Relaxed surfaces of SeTe3Cd4 (Pmn21)

Miller indices refer to the conventional cell with roughly a = 9.1 Å, b = 7.9 Å, c = 7.5 Å. A slab's termination, or an adsorbate's site, needn't be the most stable one. Unless it was free, the lattice is the bulk crystal's, which may come from another functional.

A (100) slab (16 Cd, 4 Se and 12 Te atoms), relaxed in r2SCAN with the first 16 atoms held:
32
Lattice="7.4679 0 0 0 7.8913 0 0 0 30.423" pbc="T T F"
Cd 4.632 1.175 11.749
Te 0.003 1.277 11.749
Cd 1.066 6.541 11.749
Se 3.737 6.552 11.749
Cd 4.624 5.304 13.941
Te 3.729 2.614 14.016
Te 7.463 5.277 14.04
Cd 0.89 2.587 14.115
Se 0.003 1.339 16.308
Cd 4.8 1.35 16.308
Te 3.737 6.614 16.308
Cd 0.898 6.716 16.308
Cd 0.89 2.587 18.5
Te 3.729 2.614 18.599
Te 7.463 5.277 18.575
Cd 4.624 5.304 18.674
Te 3.832 6.454 7.017
Se 0.081 1.422 7.117
Cd 1.265 7.116 7.748
Cd 5.114 0.884 7.756
Cd 0.882 2.562 9.35
Te 3.743 2.622 9.473
Te 0.004 5.271 9.45
Cd 4.601 5.358 9.498
Te 7.442 1.243 20.815
Se 3.726 6.548 20.861
Cd 4.567 1.226 20.959
Cd 1.024 6.476 20.956
Cd 4.942 4.857 22.488
Cd 1.199 3.038 22.573
Te 3.79 2.49 23.343
Te 0.04 5.408 23.361

A (110) slab (16 Cd, 4 Se and 12 Te atoms), relaxed in r2SCAN:
32
Lattice="7.4679 0 0 0 12.0585 0 0 0 25.2621" pbc="T T F"
Te 3.756 2.669 7.004
Te 0.009 11.967 7.515
Cd 1.183 2.372 7.937
Cd 4.885 0.5 8.277
Te 3.754 7.009 8.329
Cd 4.62 4.429 9.037
Se 7.373 4.276 9.254
Cd 1.24 6.532 9.276
Cd 0.993 11.201 10.025
Se 3.684 11.157 10.157
Cd 4.516 8.586 10.509
Te 7.392 8.609 10.614
Te 3.65 3.424 11.553
Cd 0.785 3.436 11.67
Cd 4.536 0.75 12.073
Te 7.396 0.775 12.134
Te 3.662 7.836 13.128
Cd 0.802 7.861 13.189
Cd 4.519 5.176 13.592
Te 7.384 5.187 13.709
Te 3.658 0.002 14.648
Cd 0.783 0.025 14.753
Se 7.418 9.513 15.105
Cd 4.727 9.469 15.237
Cd 4.974 2.079 15.986
Se 3.639 4.335 16.008
Cd 0.886 4.182 16.225
Te 0.02 1.602 16.933
Cd 1.151 8.112 16.985
Cd 4.917 6.239 17.325
Te 3.743 8.703 17.747
Te 0.022 5.942 18.258

A (010) slab (16 Cd, 4 Se and 12 Te atoms), relaxed in r2SCAN:
32
Lattice="7.4679 0 0 0 9.1178 0 0 0 27.4996" pbc="T T F"
Te 0.111 2.292 6.937
Te 0.111 6.825 6.937
Cd 5.037 2.179 7.892
Cd 5.037 6.939 7.892
Cd 0.924 0 8.345
Se 3.688 0 8.527
Cd 0.731 4.559 8.496
Te 3.667 4.559 8.529
Te 7.404 0 11.03
Cd 4.554 0 11.074
Se 7.402 4.559 11.075
Cd 4.728 4.559 11.178
Cd 0.808 2.369 12.335
Cd 0.808 6.749 12.335
Te 3.649 2.282 12.465
Te 3.649 6.835 12.465
Te 7.383 2.277 15.035
Te 7.383 6.841 15.035
Cd 4.542 2.19 15.165
Cd 4.542 6.928 15.165
Cd 0.994 0 16.321
Se 3.668 0 16.424
Cd 0.82 4.559 16.426
Te 3.67 4.559 16.47
Cd 4.465 0 19.004
Te 7.4 0 18.97
Se 7.422 4.559 18.973
Cd 4.658 4.559 19.154
Cd 1.303 2.38 19.607
Cd 1.303 6.738 19.607
Te 3.845 2.267 20.562
Te 3.845 6.851 20.562

A (120) slab (24 Cd, 6 Se and 18 Te atoms), relaxed in r2SCAN:
48
Lattice="7.4679 0 0 0 19.8698 0 0 0 24.5964" pbc="T T F"
Se -0.001 1.463 7.163
Te 3.725 4.368 7.286
Cd 5.05 2.016 7.834
Te 7.467 9.388 7.88
Cd 1.193 3.568 8.029
Te 3.733 12.165 8.23
Te 0.029 17.089 8.587
Cd 4.876 9.711 8.785
Cd 1.137 11.633 9.021
Te 3.611 0.024 9.225
Cd 0.68 19.762 9.191
Cd 4.979 17.484 9.546
Cd 4.513 5.302 9.822
Te 7.389 5.27 9.873
Cd 0.97 7.923 10.065
Se 3.665 7.845 10.197
Cd 4.707 13.056 10.707
Se 7.406 13.113 10.836
Cd 0.804 15.703 10.884
Te 3.663 15.675 11.192
Cd 4.512 0.995 11.741
Te 7.381 1.022 11.713
Te 3.653 3.698 12.038
Cd 0.788 3.722 12.065
Cd 4.522 8.83 12.531
Te 7.387 8.854 12.558
Te 3.647 11.53 12.883
Cd 0.778 11.557 12.855
Te 7.397 16.747 13.404
Cd 4.538 16.719 13.713
Se 3.672 19.309 13.76
Cd 0.973 19.366 13.89
Se 7.399 4.707 14.399
Cd 4.704 4.629 14.532
Te 3.656 7.281 14.723
Cd 0.779 7.249 14.775
Cd 1.245 14.937 15.05
Te 7.345 12.528 15.371
Cd 4.414 12.66 15.406
Cd 4.871 0.919 15.576
Cd 1.142 2.841 15.812
Te 3.763 15.333 16.009
Te 7.467 0.387 16.366
Cd 4.927 8.984 16.567
Te 3.733 3.164 16.716
Cd 1.317 10.536 16.762
Te 7.459 8.184 17.311
Se 3.733 11.089 17.434

A (100) slab (32 Cd, 8 Se and 24 Te atoms), relaxed in r2SCAN:
64
Lattice="7.4679 0 0 0 15.7826 0 0 0 32.7894" pbc="T T F"
Te 3.8 10.401 7.112
Te 0.042 13.314 7.098
Cd 1.23 10.971 7.903
Cd 4.969 12.738 8.004
Te 0.076 1.449 9.329
Se 3.785 6.477 9.398
Cd 4.466 9.015 9.469
Cd 0.927 14.562 9.468
Te 7.38 9.179 9.618
Se 3.68 14.4 9.621
Cd 4.995 0.838 10.085
Cd 1.38 6.865 10.126
Cd 4.593 5.404 11.644
Cd 0.848 2.466 11.815
Te 3.708 2.651 11.785
Te 3.662 10.477 11.81
Te 7.405 13.212 11.808
Te 7.433 5.221 11.859
Cd 4.545 13.16 11.855
Cd 0.813 10.518 11.984
Se 7.417 1.349 14.079
Cd 4.739 1.4 14.108
Te 3.684 6.588 14.087
Cd 0.837 6.686 14.132
Cd 4.736 9.216 14.1
Se 7.409 9.21 14.14
Cd 0.828 14.613 14.103
Te 3.674 14.54 14.165
Cd 0.835 2.584 16.274
Cd 0.832 10.47 16.322
Te 3.672 2.622 16.418
Te 7.406 5.273 16.407
Te 3.672 10.509 16.382
Te 7.406 13.161 16.371
Cd 4.566 5.313 16.468
Cd 4.569 13.198 16.515
Te 7.408 1.243 18.625
Se 3.676 6.573 18.65
Cd 4.562 1.17 18.686
Cd 1.002 6.567 18.689
Cd 4.571 9.097 18.658
Te 7.418 9.195 18.703
Cd 1.005 14.382 18.682
Se 3.683 14.433 18.71
Cd 4.546 5.265 20.805
Cd 0.811 2.623 20.935
Te 3.699 10.562 20.931
Te 3.671 2.571 20.981
Te 7.396 5.306 20.98
Te 7.442 13.132 21.004
Cd 4.582 13.317 20.975
Cd 0.859 10.379 21.146
Cd 5.114 8.918 22.664
Cd 1.261 14.945 22.705
Se 7.413 1.382 23.168
Te 3.646 6.604 23.171
Cd 4.661 1.221 23.322
Cd 0.732 6.768 23.32
Se 0.051 9.306 23.392
Te 3.81 14.334 23.46
Cd 1.235 3.045 24.785
Cd 4.964 4.812 24.886
Te 3.776 2.469 25.691
Te 0.066 5.382 25.677
